Relaxed crystal structures

Sc6Ir2O (Fm-3m), relaxed in r2SCAN:
{"group": "Fm-3m", "cell": {"a": 8.589}, "sites": [["Sc", "24e", 0.2501, 0, 0], ["Ir", "8c", 0.25, 0.25, 0.25], ["O", "4a", 0, 0, 0]]}

Sc6IrZnO (F-43m), relaxed in r2SCAN:
{"group": "F-43m", "cell": {"a": 8.667}, "sites": [["Sc", "24f", 0.2502, 0, 0], ["Ir", "4c", 0.25, 0.25, 0.25], ["Zn", "4d", 0.75, 0.75, 0.75], ["O", "4a", 0, 0, 0]]}
